Relaxed structures: P4/mmm FePt(101) on R-3c AlF3(0001)

3 cells of FePt(101) on 2 of AlF3(0001), with [10-1] along [11-20]; the film is strained by +4.2% and +1.5% in the plane and −3.1% along its normal. The learned potential PET-MAD placed the film on the substrate, for up to three pairs of terminations. DFT then relaxed up to 6 Å on each side of the interface, with the rest of the substrate held and the rest of the film rigid, and the same atoms of each slab alone.

The interface (18 Al, 54 F, 18 Fe and 18 Pt atoms), relaxed in r2SCAN+rVV10:
108
Lattice="-2.3976 4.1527 0 -7.1927 -4.1527 0 0 0 44.8" pbc="T T F"
F -7.158 1.402 6.595
F -2.073 2.295 6.803
F -3.46 0.077 7.192
Al -2.571 1.254 7.979
Al -4.777 -2.737 8.205
F -6.3 -2.504 9.008
F -6.731 -0.065 8.996
F -1.841 0.026 9.12
F -3.912 1.683 9.091
F -3.857 -1.637 9.153
F -1.513 2.45 9.179
Al -7.271 -1.414 10.133
Al -2.357 -1.341 10.158
F -5.776 -1.108 11.145
F -7.67 -2.777 11.212
F -3.347 -0.256 11.197
F -8.133 -0.234 11.18
F -5.297 1.395 11.175
F -3.332 3.034 11.211
Al -9.582 -0.001 12.245
Al -4.805 0.003 12.222
F -6.236 -3.041 13.276
F -4.311 -1.384 13.276
F -6.236 0.273 13.276
F -1.441 0.272 13.276
F -3.839 1.112 13.276
F -1.913 2.768 13.276
Al -4.795 -2.768 14.316
Al -2.398 1.384 14.316
F -5.752 -1.657 15.356
F -7.677 0 15.356
F -2.882 0 15.356
F -5.752 1.657 15.356
F -0.957 1.657 15.356
F -3.354 2.496 15.356
Al -7.193 -1.384 16.396
Al -2.398 -1.384 16.396
F -6.708 -2.768 17.436
F -8.634 -1.112 17.436
F -3.839 -1.112 17.436
F -6.236 -0.272 17.436
F -1.441 -0.272 17.436
F -4.311 1.384 17.436
Al -4.795 0 18.476
Al 0 0 18.476
F -5.28 -1.384 19.516
F -8.149 0.272 19.516
F -3.354 0.272 19.516
F -5.752 1.112 19.516
F -0.956 1.112 19.516
F -2.882 2.768 19.516
Al -2.382 1.38 20.549
Al -4.811 -2.766 20.571
F -3.826 -1.597 21.502
F -1.822 -0.023 21.535
F -3.845 1.618 21.546
F -6.236 -2.434 21.639
F -6.813 0.013 21.673
F -1.468 2.454 21.688
Al -4.771 2.773 22.547
Al -7.236 -1.406 22.749
F -3.301 -0.165 23.485
F -5.444 1.388 23.461
F -5.786 -1.007 23.74
F -3.379 2.95 23.686
F -7.499 -2.817 23.851
F -8.202 -0.445 23.939
Al -4.676 0.144 24.494
Al -2.558 4.007 24.93
F -1.788 0.342 25.517
F -4.321 1.423 25.546
F -4.353 -1.072 25.686
Pt -8.989 -0.757 27.35
Fe -6.665 -2.28 27.543
Fe -1.742 0.648 27.469
Fe -4.216 -0.938 27.654
Pt -6.641 0.537 27.718
Pt -4.193 1.99 27.772
Pt -8.119 -2.346 29.67
Pt -5.675 -1.056 29.741
Fe -8.14 0.338 29.745
Pt -3.236 0.302 29.699
Fe -3.215 3.179 29.724
Fe -5.662 1.707 29.814
Pt -7.255 -3.833 31.876
Pt -4.841 -2.486 31.892
Fe -7.262 -1.107 31.88
Pt -2.421 -1.113 31.873
Fe -4.815 0.277 31.87
Fe -2.432 1.661 31.881
Fe -6.403 -2.542 34.025
Pt -8.801 -1.158 34.025
Fe -4.006 -1.158 34.025
Pt -6.403 0.227 34.025
Fe -1.608 0.227 34.025
Pt -4.006 1.611 34.025
Pt -7.96 -2.615 36.154
Pt -5.562 -1.231 36.154
Fe -7.96 0.154 36.154
Pt -3.164 0.154 36.154
Fe -5.562 1.538 36.154
Fe -3.164 2.922 36.154
Pt -7.118 -4.072 38.282
Pt -4.721 -2.688 38.282
Fe -7.118 -1.304 38.282
Pt -2.323 -1.304 38.282
Fe -4.721 0.081 38.282
Fe -2.323 1.465 38.282

The strained slab of P4/mmm FePt(101) alone (18 Fe and 18 Pt atoms), relaxed in r2SCAN+rVV10:
36
Lattice="-2.3976 4.1527 0 -7.1927 -4.1527 0 0 0 24" pbc="T T F"
Fe -6.671 -2.283 6.658
Fe -4.273 -0.899 6.658
Pt -9.107 -0.832 6.689
Fe -1.875 0.486 6.658
Pt -6.709 0.552 6.689
Pt -4.312 1.937 6.689
Pt -8.163 -2.466 8.733
Pt -5.766 -1.082 8.733
Pt -3.368 0.302 8.733
Fe -8.162 0.301 8.814
Fe -5.765 1.685 8.814
Fe -3.367 3.069 8.814
Pt -7.363 -3.851 10.936
Pt -4.966 -2.467 10.936
Fe -7.369 -1.072 10.876
Pt -2.568 -1.083 10.936
Fe -4.972 0.312 10.876
Fe -2.574 1.696 10.876
Fe -6.5 -2.578 13.064
Pt -8.898 -1.194 13.064
Fe -4.102 -1.194 13.064
Pt -6.5 0.19 13.064
Fe -1.705 0.19 13.064
Pt -4.102 1.574 13.064
Pt -8.056 -2.651 15.193
Pt -5.659 -1.267 15.193
Fe -8.056 0.117 15.193
Pt -3.261 0.117 15.193
Fe -5.659 1.501 15.193
Fe -3.261 2.886 15.193
Pt -7.215 -4.109 17.322
Pt -4.817 -2.724 17.322
Fe -7.215 -1.34 17.322
Pt -2.42 -1.34 17.322
Fe -4.817 0.044 17.322
Fe -2.42 1.429 17.322

The interface (18 Al, 54 F, 18 Fe and 18 Pt atoms), relaxed in r2SCAN+rVV10:
108
Lattice="-2.3976 4.1527 0 -7.1927 -4.1527 0 0 0 46.08" pbc="T T F"
F -2.371 1.571 6.574
Al -2.343 1.439 8.2
F -6.399 -2.195 8.851
F -3.754 -1.42 8.922
F -8.692 -1.428 9.001
F -1.697 0.048 8.959
F -3.857 1.643 8.968
Al -2.476 -1.363 9.998
Al -7.207 -1.459 10.101
F -5.763 -1.04 11.035
F -8.123 -0.228 11.031
F -3.36 3.021 11.047
F -7.749 -2.789 11.109
F -3.304 -0.188 11.113
F -5.307 1.412 11.072
Al -4.786 0.036 12.104
Al -2.408 4.12 12.113
F -6.241 -3.057 13.14
F -4.329 -1.379 13.137
F -1.882 2.746 13.131
F -1.441 0.239 13.176
F -6.237 0.275 13.156
F -3.849 1.143 13.173
Al -4.795 -2.768 14.2
Al -2.398 1.384 14.2
F -5.752 -1.657 15.24
F -7.677 0 15.24
F -2.882 0 15.24
F -5.752 1.657 15.24
F -0.957 1.657 15.24
F -3.354 2.496 15.24
Al -7.193 -1.384 16.28
Al -2.398 -1.384 16.28
F -6.708 -2.768 17.32
F -8.634 -1.112 17.32
F -3.839 -1.112 17.32
F -6.236 -0.272 17.32
F -1.441 -0.272 17.32
F -4.311 1.384 17.32
Al -4.795 0 18.36
Al 0 0 18.36
F -5.28 -1.384 19.399
F -8.149 0.272 19.399
F -3.354 0.272 19.399
F -5.752 1.112 19.399
F -0.956 1.112 19.399
F -2.882 2.768 19.399
Al -4.795 -2.768 20.439
Al -2.398 1.384 20.439
F -6.233 -2.468 21.489
F -3.82 -1.657 21.482
F -6.715 0.002 21.48
F -1.891 -0.014 21.465
F -3.837 1.609 21.5
F -1.458 2.516 21.468
Al -7.228 -1.363 22.532
Al -4.756 2.748 22.516
F -7.723 -2.747 23.534
F -5.795 -1.088 23.598
F -3.322 -0.302 23.551
F -8.159 -0.213 23.556
F -5.34 1.36 23.584
F -3.342 3.037 23.578
Al -4.731 -0.038 24.534
Al -7.19 -4.062 24.65
F -1.622 0.28 25.53
F -3.978 1.238 25.537
F -1.843 2.763 25.576
F -6.424 -3.078 25.807
F -4.713 -1.036 25.884
Al -2.521 1.454 26.518
F -3.582 2.776 27.308
Fe -7.116 0.688 28.67
Pt -7.122 -2.042 28.761
Pt -4.735 -0.678 28.768
Pt -2.287 0.678 28.834
Fe -4.796 1.964 28.77
Fe -2.198 3.467 28.787
Fe -6.201 -0.882 30.899
Pt -8.597 0.513 30.867
Fe -3.839 0.458 30.917
Pt -6.216 1.878 30.863
Fe -1.357 1.899 30.921
Pt -3.792 3.232 30.879
Fe -5.391 -2.292 33.019
Fe -3.004 -0.926 33
Fe -0.582 0.476 32.997
Pt -2.97 1.816 33.04
Pt -7.786 -0.906 33.054
Pt -5.394 0.473 33.053
Pt -6.922 -2.411 35.181
Pt -4.525 -1.027 35.181
Fe -6.922 0.357 35.181
Pt -2.127 0.357 35.181
Fe -4.525 1.741 35.181
Fe -2.127 3.126 35.181
Fe -6.081 -1.1 37.309
Pt -8.479 0.284 37.309
Fe -3.683 0.284 37.309
Pt -6.081 1.668 37.309
Fe -1.286 1.668 37.309
Pt -3.683 3.053 37.309
Fe -5.24 -2.557 39.438
Pt -7.637 -1.173 39.438
Fe -2.842 -1.173 39.438
Pt -5.24 0.211 39.438
Fe -0.445 0.211 39.438
Pt -2.842 1.596 39.438
